Relaxed surfaces of SiMg30Te32 (Cm)

Miller indices refer to the conventional cell with roughly a = 18.1 Å, b = 18.1 Å, c = 12.8 Å, beta = 90.1°. A slab's termination, or an adsorbate's site, needn't be the most stable one. Unless it was free, the lattice is the bulk crystal's, which may come from another functional.

A (010) slab (60 Mg, 2 Si and 64 Te atoms), relaxed in r2SCAN+rVV10 with the first 63 atoms held:
126
Lattice="12.7896 0 0 0.02 18.1527 0 0 0 30.3874" pbc="T T F"
Mg 0.115 13.601 11.568
Te 4.772 15.892 11.637
Mg 12.714 0.002 11.713
Te 4.764 2.258 11.681
Te 11.198 2.295 11.713
Mg 6.401 4.538 11.718
Te 4.762 6.815 11.745
Te 11.221 6.772 11.687
Mg 6.391 9.07 11.694
Mg 12.724 9.078 11.669
Te 4.774 11.334 11.701
Te 11.208 11.372 11.669
Mg 6.411 13.615 11.665
Te 11.231 15.848 11.695
Mg 6.401 18.146 11.689
Mg 0.105 4.525 11.814
Te 1.594 0.016 13.926
Te 7.991 0.003 13.945
Mg 9.602 11.295 13.883
Te 1.609 13.627 13.935
Mg 3.214 15.908 13.943
Mg 3.115 2.381 13.968
Te 8.053 4.562 13.973
Mg 3.127 6.6 14.012
Mg 9.691 6.825 13.989
Te 8.019 9.045 13.965
Mg 3.214 11.396 13.992
Te 8.034 13.588 13.963
Mg 9.613 15.89 13.955
Mg 9.66 2.253 14.078
Te 1.483 9.074 14.147
Te 1.438 4.516 14.165
Mg 6.392 0.019 16.222
Mg 12.722 0.13 16.222
Te 4.784 2.274 16.222
Te 11.307 2.465 16.222
Mg 6.409 4.526 16.222
Te 4.797 6.806 16.222
Te 11.497 6.885 16.222
Mg 6.411 9.042 16.222
Si 12.748 9.051 16.222
Te 11.325 11.205 16.222
Te 4.834 11.331 16.222
Mg 6.417 13.626 16.222
Mg 0.089 13.661 16.222
Te 4.812 15.885 16.222
Te 11.225 15.877 16.222
Te 1.438 4.516 18.28
Te 1.483 9.074 18.298
Mg 9.66 2.253 18.367
Mg 3.127 6.6 18.433
Te 1.594 0.016 18.519
Te 7.991 0.003 18.5
Mg 3.115 2.381 18.477
Te 8.053 4.562 18.472
Mg 9.691 6.825 18.456
Te 8.019 9.045 18.48
Mg 3.214 11.396 18.453
Te 1.609 13.627 18.51
Te 8.034 13.588 18.482
Mg 3.214 15.908 18.502
Mg 9.613 15.89 18.49
Mg 9.602 11.295 18.562
Te 4.66 2.272 6.899
Te 11.097 11.385 6.877
Te 4.635 15.87 6.929
Te 11.058 6.713 6.951
Te 4.683 6.853 6.962
Te 4.658 11.335 6.984
Te 11.282 2.126 7.156
Te 11.5 16.115 7.195
Mg 5.949 4.565 7.609
Mg 6.046 9.119 7.642
Mg 12.281 9.143 7.574
Mg 5.986 13.598 7.598
Mg 5.932 18.121 7.616
Mg 12.498 4.628 7.778
Si 12.364 0.038 7.901
Mg 9.781 11.355 9.178
Te 1.426 13.578 9.197
Mg 3.329 2.366 9.292
Mg 9.656 6.827 9.335
Mg 3.29 6.904 9.346
Mg 3.138 11.454 9.319
Mg 3.197 15.595 9.28
Te 1.591 0.035 9.357
Te 8.02 4.535 9.414
Te 8.067 13.618 9.4
Mg 9.672 15.875 9.415
Te 8.019 18.12 9.4
Mg 9.549 2.237 9.515
Te 1.727 4.581 9.536
Te 1.591 9.087 9.463
Te 8.064 9.1 9.49
Te 4.829 2.287 20.7
Te 11.199 2.279 20.726
Mg 0.171 4.474 20.725
Te 11.245 6.745 20.743
Te 4.793 6.826 20.662
Te 4.827 11.314 20.699
Te 4.862 15.873 20.741
Mg 6.444 0.022 20.849
Mg 6.451 4.554 20.8
Mg 6.459 9.044 20.84
Mg 12.746 9.044 20.817
Te 11.242 11.373 20.774
Mg 6.46 13.597 20.841
Te 11.225 15.895 20.765
Mg 0.044 0.034 20.866
Mg 0.073 13.658 20.893
Mg 2.797 2.274 22.535
Mg 9.149 2.279 22.523
Mg 2.769 6.733 22.499
Mg 9.169 6.775 22.531
Mg 2.788 11.365 22.529
Mg 9.16 11.338 22.575
Mg 2.811 15.907 22.56
Mg 9.152 15.9 22.56
Te 1.487 9.06 23.092
Te 1.472 0.01 23.244
Te 7.824 0.015 23.246
Te 1.429 4.511 23.219
Te 7.806 4.543 23.212
Te 7.857 9.056 23.218
Te 7.843 13.608 23.23
Te 1.498 13.626 23.254

A (010) slab (60 Mg, 2 Si and 64 Te atoms), relaxed in r2SCAN+rVV10 with the first 63 atoms held:
126
Lattice="12.7896 0 0 0.02 18.1527 0 0 0 30.3767" pbc="T T F"
Mg 9.67 11.329 11.645
Te 1.448 13.592 11.557
Te 1.493 18.15 11.576
Mg 3.204 2.32 11.73
Te 8.063 13.638 11.75
Mg 3.137 15.676 11.71
Mg 9.701 15.902 11.733
Mg 9.592 2.219 11.84
Te 8.024 4.511 11.759
Te 1.599 4.55 11.788
Mg 3.204 6.832 11.779
Mg 9.603 6.814 11.767
Te 1.604 9.092 11.796
Te 8.001 9.079 11.777
Mg 3.125 11.458 11.754
Te 8.029 18.121 11.757
Mg 0.115 13.601 13.908
Te 4.764 2.258 14.021
Te 11.221 6.772 14.027
Mg 6.391 9.07 14.034
Mg 12.724 9.078 14.009
Te 4.774 11.334 14.041
Te 11.208 11.372 14.009
Mg 6.411 13.615 14.005
Te 11.231 15.848 14.035
Te 4.772 15.892 13.977
Mg 6.401 18.146 14.029
Mg 12.714 0.002 14.053
Te 11.198 2.295 14.053
Mg 6.401 4.538 14.058
Te 4.762 6.815 14.085
Mg 0.105 4.525 14.154
Mg 9.602 11.295 16.222
Te 1.594 0.016 16.266
Te 7.991 0.003 16.285
Mg 3.115 2.381 16.308
Te 8.053 4.562 16.312
Mg 9.691 6.825 16.329
Te 8.019 9.045 16.305
Mg 3.214 11.396 16.332
Te 1.609 13.627 16.275
Te 8.034 13.588 16.303
Mg 3.214 15.908 16.283
Mg 9.613 15.89 16.295
Mg 9.66 2.253 16.418
Mg 3.127 6.6 16.352
Te 1.438 4.516 16.505
Te 1.483 9.074 16.486
Mg 6.392 0.019 18.562
Mg 12.722 0.13 18.562
Te 4.784 2.274 18.562
Te 11.307 2.465 18.562
Mg 6.409 4.526 18.562
Te 4.797 6.806 18.562
Te 11.497 6.885 18.562
Mg 6.411 9.042 18.562
Si 12.748 9.051 18.562
Te 11.325 11.205 18.562
Te 4.834 11.331 18.562
Mg 6.417 13.626 18.562
Mg 0.089 13.661 18.562
Te 4.812 15.885 18.562
Te 11.225 15.877 18.562
Te 1.635 13.63 6.358
Te 1.452 4.556 7.011
Te 7.945 18.076 7.036
Te 7.992 4.499 7.09
Te 1.434 9.119 7.09
Te 7.875 9.106 7.052
Te 7.993 13.63 7.103
Te 1.268 18.116 7.411
Mg 2.671 11.531 7.6
Mg 9.213 2.176 7.691
Mg 2.758 6.879 7.729
Mg 9.206 6.861 7.725
Mg 9.357 15.864 7.739
Mg 2.704 2.331 7.84
Mg 9.311 11.323 7.787
Mg 2.625 15.544 7.801
Mg 6.475 4.538 9.405
Mg 0.131 4.61 9.421
Mg 6.423 9.135 9.405
Mg 12.77 9.244 9.436
Mg 6.459 13.597 9.399
Mg 6.48 18.074 9.389
Te 4.859 2.232 9.489
Te 4.844 6.798 9.518
Te 11.257 6.82 9.538
Te 4.759 11.379 9.484
Te 11.356 11.599 9.514
Te 4.787 15.872 9.484
Te 11.528 15.901 9.538
Si 12.729 18.111 9.532
Te 11.333 2.146 9.56
Te 1.535 4.487 20.545
Te 1.513 9.066 20.596
Te 1.631 0.011 20.798
Te 8.039 0.009 20.803
Mg 9.741 2.264 20.815
Te 8.079 4.568 20.793
Te 8.07 9.035 20.81
Mg 3.24 11.381 20.84
Te 1.645 13.636 20.839
Te 8.093 13.575 20.796
Mg 3.199 2.358 20.937
Mg 3.179 6.59 20.85
Mg 9.757 6.795 20.913
Mg 3.278 15.931 20.93
Mg 9.676 15.905 20.926
Mg 9.659 11.289 21.009
Mg 12.489 4.449 22.495
Mg 5.992 0.023 22.615
Mg 12.366 0.035 22.612
Mg 5.966 4.562 22.564
Mg 5.951 9.031 22.556
Mg 12.319 9.023 22.609
Mg 5.976 13.58 22.569
Mg 12.383 13.654 22.657
Te 4.565 6.822 23.233
Te 4.61 11.3 23.218
Te 4.683 2.291 23.295
Te 11.034 2.284 23.284
Te 11.139 6.726 23.292
Te 11.127 11.335 23.329
Te 4.72 15.866 23.287
Te 11.063 15.903 23.319

A (11-1) slab (60 Mg, 2 Si and 64 Te atoms), relaxed in r2SCAN+rVV10 with the first 63 atoms held:
126
Lattice="12.8261 0 0 0.0097 18.106 0 0 0 30.4173" pbc="T T F"
Te 1.467 0.001 11.569
Mg 3.312 2.333 11.568
Te 1.603 4.516 11.749
Te 8.03 4.496 11.729
Mg 9.626 6.776 11.742
Mg 3.226 15.771 11.712
Te 7.998 18.101 11.746
Mg 9.606 2.216 11.8
Mg 3.215 6.796 11.755
Te 8.024 9.038 11.76
Te 1.599 9.065 11.812
Mg 9.619 11.308 11.761
Te 1.604 13.552 11.781
Te 8.025 13.588 11.762
Mg 9.591 15.865 11.83
Mg 3.306 11.304 11.852
Te 4.76 2.244 13.967
Te 11.227 2.276 14.03
Mg 0.019 4.535 14.007
Mg 6.389 4.527 14.006
Te 11.247 6.799 14.018
Mg 6.337 9.155 13.997
Te 11.243 11.339 14.015
Mg 6.321 13.454 14.036
Te 4.778 15.834 14.008
Te 11.231 15.81 14.033
Mg 6.388 18.087 14.024
Mg 12.767 18.088 14.029
Te 4.778 6.811 14.062
Mg 0.007 9.08 14.109
Mg 0.096 13.582 14.145
Te 4.67 11.286 14.197
Mg 9.595 6.831 16.22
Mg 9.598 11.254 16.22
Te 1.603 18.073 16.248
Mg 3.2 2.239 16.27
Mg 9.602 2.243 16.295
Te 1.611 4.538 16.275
Te 8.031 4.536 16.292
Mg 3.163 6.842 16.342
Te 7.976 9.035 16.29
Te 1.763 13.35 16.26
Te 8.023 13.533 16.303
Mg 3.133 15.701 16.286
Mg 9.609 15.804 16.302
Te 8.014 18.085 16.284
Te 1.542 9.206 16.535
Te 4.67 11.289 18.316
Mg 0.178 13.575 18.418
Te 4.786 2.241 18.543
Te 4.827 6.795 18.549
Si 0.008 9.004 18.5
Mg 6.318 13.443 18.539
Te 4.8 15.805 18.541
Te 11.224 2.272 18.551
Mg 0.076 4.487 18.559
Mg 6.395 4.501 18.554
Te 11.311 6.92 18.566
Mg 6.325 9.166 18.552
Te 11.35 11.108 18.553
Te 11.249 15.757 18.551
Mg 0.014 18.067 18.563
Mg 6.394 18.069 18.557
Te 1.552 4.438 6.913
Te 7.901 0.001 7.015
Te 7.941 9.02 7.041
Te 1.456 13.605 7.01
Te 8.016 4.495 7.1
Te 1.467 9.085 7.064
Te 8.018 13.608 7.083
Te 1.272 0.122 7.405
Mg 2.719 6.7 7.612
Mg 9.293 2.204 7.653
Mg 9.318 6.777 7.729
Mg 2.794 11.327 7.729
Mg 9.255 11.276 7.718
Mg 9.269 15.914 7.695
Mg 2.665 15.871 7.834
Te 4.672 2.262 9.238
Mg 0.312 4.506 9.232
Mg 6.381 0.166 9.37
Mg 6.367 4.403 9.359
Mg 0.075 9.011 9.428
Mg 6.458 9.01 9.384
Mg 0.14 13.547 9.413
Mg 6.48 13.596 9.39
Te 4.819 6.768 9.481
Te 4.87 11.326 9.517
Te 11.292 11.331 9.546
Te 4.858 15.883 9.473
Si 0.011 18.099 9.453
Te 11.381 2.114 9.567
Te 11.337 6.69 9.572
Te 11.355 15.971 9.597
Te 1.482 9.04 20.606
Mg 3.345 11.364 20.675
Te 1.619 4.482 20.848
Te 8.071 4.526 20.798
Mg 3.236 6.736 20.811
Te 8.031 9.026 20.802
Te 8.069 13.505 20.763
Te 1.614 13.551 20.806
Te 1.631 18.07 20.831
Te 8.068 18.07 20.793
Mg 3.271 2.21 20.912
Mg 9.679 2.228 20.915
Mg 3.278 15.799 20.889
Mg 9.686 15.787 20.895
Mg 9.656 6.803 20.992
Mg 9.675 11.25 20.969
Mg 5.924 9.047 22.549
Mg 5.961 13.491 22.534
Mg 5.954 4.537 22.565
Mg 12.335 9.032 22.597
Mg 12.409 13.58 22.614
Mg 6.016 18.054 22.605
Mg 12.39 18.059 22.628
Mg 12.39 4.459 22.652
Te 4.567 6.794 23.225
Te 4.523 11.263 23.191
Te 4.701 2.241 23.278
Te 11.049 2.216 23.322
Te 11.104 6.751 23.335
Te 11.1 11.301 23.329
Te 4.699 15.781 23.273
Te 11.047 15.809 23.313

A (111) slab (60 Mg, 2 Si and 64 Te atoms), relaxed in r2SCAN+rVV10 with the first 63 atoms held:
126
Lattice="12.8261 0 0 -0.0296 18.12 0 0 0 30.3427" pbc="T T F"
Te 11.034 11.388 11.5
Mg 6.478 9.108 11.6
Mg 6.475 13.612 11.597
Mg 6.412 0.034 11.71
Mg 12.731 0.028 11.696
Te 4.775 2.296 11.739
Te 11.195 2.312 11.741
Mg 6.417 4.581 11.724
Mg 12.787 4.581 11.732
Te 11.204 6.839 11.706
Te 4.776 6.859 11.686
Mg 12.618 9.23 11.731
Te 4.773 11.344 11.683
Mg 12.7 13.503 11.726
Te 4.772 15.885 11.725
Te 11.193 15.866 11.689
Te 1.548 9.103 13.913
Mg 9.664 11.368 13.851
Mg 9.571 15.942 13.908
Te 7.98 0.045 14.005
Mg 9.643 2.252 14.045
Mg 3.211 2.374 14.033
Te 8.028 4.533 14.008
Te 1.559 4.576 13.996
Mg 9.591 6.84 13.986
Mg 3.18 6.852 13.966
Te 7.996 9.113 13.961
Mg 3.187 11.352 13.954
Te 1.565 13.621 13.953
Te 8.018 13.646 13.977
Mg 3.205 15.824 14.002
Te 1.496 0.029 14.13
Si 12.798 0.1 16.213
Te 4.83 2.311 16.238
Te 4.782 6.841 16.228
Mg 6.402 9.104 16.225
Mg 12.783 9.098 16.224
Te 4.783 11.377 16.235
Te 11.193 11.412 16.223
Mg 0.029 13.631 16.231
Mg 6.408 13.637 16.23
Te 4.798 15.915 16.238
Te 11.319 16.092 16.243
Mg 12.799 4.492 16.276
Te 11.208 6.788 16.255
Mg 6.481 0.049 16.375
Te 11.265 2.067 16.409
Mg 6.47 4.604 16.351
Te 1.457 0.053 18.317
Te 8.136 0.291 18.498
Mg 3.209 2.386 18.456
Te 8.136 4.41 18.483
Te 1.563 4.592 18.535
Mg 3.188 6.847 18.498
Mg 9.501 6.755 18.494
Te 1.563 9.116 18.535
Te 8.001 9.124 18.503
Mg 3.185 11.372 18.499
Mg 9.587 11.397 18.495
Te 1.56 13.637 18.525
Te 8.027 13.7 18.493
Mg 3.181 15.867 18.459
Mg 9.475 16.099 18.576
Te 4.625 6.845 6.916
Te 11.393 10.971 6.9
Te 4.623 11.354 6.928
Te 4.642 2.28 6.974
Te 11.095 2.307 7.004
Te 11.027 15.747 7.021
Te 4.594 15.863 6.973
Te 11.279 7.009 7.188
Mg 5.928 4.571 7.637
Mg 5.979 9.104 7.711
Mg 5.992 13.622 7.703
Mg 5.928 18.114 7.653
Mg 12.313 18.059 7.696
Mg 12.481 4.494 7.761
Si 12.476 9.07 7.822
Mg 12.281 13.496 7.882
Mg 3.324 6.744 9.315
Mg 3.313 11.459 9.309
Te 8.039 0.032 9.437
Mg 3.277 2.244 9.371
Mg 9.644 2.304 9.387
Te 8.036 4.596 9.4
Te 1.552 9.075 9.416
Te 8.084 9.331 9.371
Te 8.095 13.425 9.38
Mg 9.5 15.763 9.381
Mg 3.233 15.878 9.37
Te 1.599 0.015 9.499
Te 1.673 4.536 9.53
Te 1.597 13.611 9.523
Mg 9.436 7.011 9.558
Te 11.184 2.383 20.452
Mg 6.538 0.089 20.742
Te 4.791 2.298 20.701
Mg 6.512 4.56 20.717
Te 4.832 6.829 20.724
Te 11.213 6.85 20.726
Te 4.835 11.401 20.728
Te 11.219 15.904 20.732
Te 4.785 15.967 20.696
Te 11.21 11.382 20.757
Mg 6.422 13.696 20.841
Mg 12.653 0.186 20.926
Mg 12.786 4.527 20.946
Mg -0.003 9.097 20.904
Mg 6.437 9.102 20.862
Mg 0.001 13.64 20.91
Mg 9.236 2.349 22.316
Mg 2.756 2.373 22.527
Mg 2.784 6.846 22.546
Mg 9.138 6.813 22.521
Mg 2.779 11.38 22.548
Mg 2.744 15.91 22.523
Mg 9.139 15.958 22.541
Mg 9.127 11.386 22.553
Te 1.459 0.066 23.131
Te 7.879 0.118 23.161
Te 7.828 4.537 23.155
Te 1.468 9.12 23.24
Te 7.841 9.104 23.234
Te 1.456 13.643 23.25
Te 7.824 13.676 23.212
Te 1.451 4.613 23.283

A (100) slab (60 Mg, 2 Si and 64 Te atoms), relaxed in r2SCAN+rVV10 with the first 63 atoms held:
126
Lattice="12.7896 0 0 0 18.1249 0 0 0 30.426" pbc="T T F"
Mg 6.382 0 11.744
Te 1.584 2.296 11.741
Te 7.981 2.277 11.728
Mg 6.371 4.534 11.718
Mg 12.704 4.509 11.727
Te 7.999 6.805 11.694
Te 1.463 6.987 11.723
Mg 6.391 9.062 11.691
Si 12.728 9.062 11.7
Te 1.463 11.138 11.723
Te 7.999 11.32 11.694
Mg 6.371 13.591 11.718
Mg 12.704 13.616 11.727
Te 1.584 15.829 11.741
Te 7.981 15.847 11.728
Mg 12.712 0 11.855
Mg 9.582 6.723 13.944
Te 11.305 9.062 13.854
Mg 9.582 11.402 13.944
Te 4.774 0 13.999
Mg 9.65 2.145 13.978
Te 4.754 4.541 13.983
Te 11.188 4.509 14.02
Mg 3.194 6.832 14.045
Te 4.814 9.062 13.98
Mg 3.194 11.293 14.045
Te 4.754 13.584 13.983
Te 11.188 13.616 14.02
Mg 9.65 15.98 13.978
Mg 3.105 2.254 14.107
Mg 3.105 15.871 14.107
Te 11.298 0 14.19
Te 1.428 2.057 16.241
Te 8.014 6.803 16.236
Te 8.014 11.322 16.236
Te 1.428 16.067 16.241
Mg 6.399 0 16.251
Te 8.043 2.25 16.287
Mg 0.095 4.408 16.25
Mg 6.391 4.505 16.263
Te 1.589 6.775 16.275
Mg 0.069 9.062 16.31
Mg 6.397 9.062 16.275
Te 1.589 11.35 16.275
Mg 6.391 13.62 16.263
Mg 0.095 13.717 16.25
Te 8.043 15.875 16.287
Mg 3.117 2.211 18.325
Mg 3.117 15.914 18.325
Te 4.787 0 18.531
Te 4.752 4.477 18.541
Te 11.211 4.535 18.497
Mg 9.593 6.795 18.539
Te 4.792 9.062 18.534
Te 11.205 9.062 18.526
Mg 9.593 11.33 18.539
Te 4.752 13.648 18.541
Te 11.211 13.589 18.497
Te 11.487 0 18.61
Mg 9.681 2.233 18.55
Mg 3.194 6.783 18.557
Mg 3.194 11.342 18.557
Mg 9.681 15.892 18.55
Te 1.741 2.254 6.975
Te 8.045 2.292 7.026
Te 1.48 6.978 6.957
Te 1.48 11.146 6.957
Te 8.045 15.832 7.026
Te 1.741 15.871 6.975
Te 8.22 6.822 7.082
Te 8.22 11.303 7.082
Mg 0.483 4.596 7.572
Mg 0.483 13.529 7.572
Mg 0.419 0 7.687
Mg 6.748 0 7.688
Mg 6.838 9.062 7.699
Mg 6.796 4.594 7.752
Mg 6.796 13.531 7.752
Mg 3.027 6.894 9.111
Mg 3.027 11.231 9.111
Mg 3.111 2.291 9.357
Mg 9.527 2.257 9.355
Te 11.19 4.502 9.438
Mg 9.682 6.826 9.42
Mg 9.682 11.299 9.42
Te 11.19 13.623 9.438
Mg 3.111 15.834 9.357
Mg 9.527 15.868 9.355
Te 4.715 0 9.524
Te 11.156 0 9.517
Te 4.669 4.625 9.521
Te 4.745 9.062 9.478
Te 4.669 13.499 9.521
Te 11.486 9.062 9.555
Te 1.492 2.161 20.747
Te 1.492 15.963 20.747
Si 12.773 0 20.772
Te 7.981 2.246 20.786
Te 1.554 6.772 20.815
Te 7.953 6.779 20.803
Te 7.953 11.346 20.803
Te 1.554 11.353 20.815
Te 7.981 15.879 20.786
Mg 6.318 0 20.861
Mg 6.318 4.504 20.862
Mg 12.673 4.535 20.858
Mg 6.335 9.062 20.89
Mg 12.733 9.062 20.893
Mg 6.318 13.621 20.862
Mg 12.673 13.59 20.858
Mg 10.075 2.319 22.493
Mg 10.075 15.806 22.493
Mg 3.593 2.217 22.572
Mg 3.617 6.8 22.607
Mg 10.011 6.791 22.602
Mg 3.617 11.325 22.607
Mg 10.011 11.334 22.602
Mg 3.593 15.908 22.572
Te 11.542 0 23.045
Te 4.888 4.491 23.247
Te 4.888 13.634 23.247
Te 4.947 0 23.287
Te 11.372 4.53 23.307
Te 4.945 9.062 23.292
Te 11.329 9.062 23.283
Te 11.372 13.594 23.307
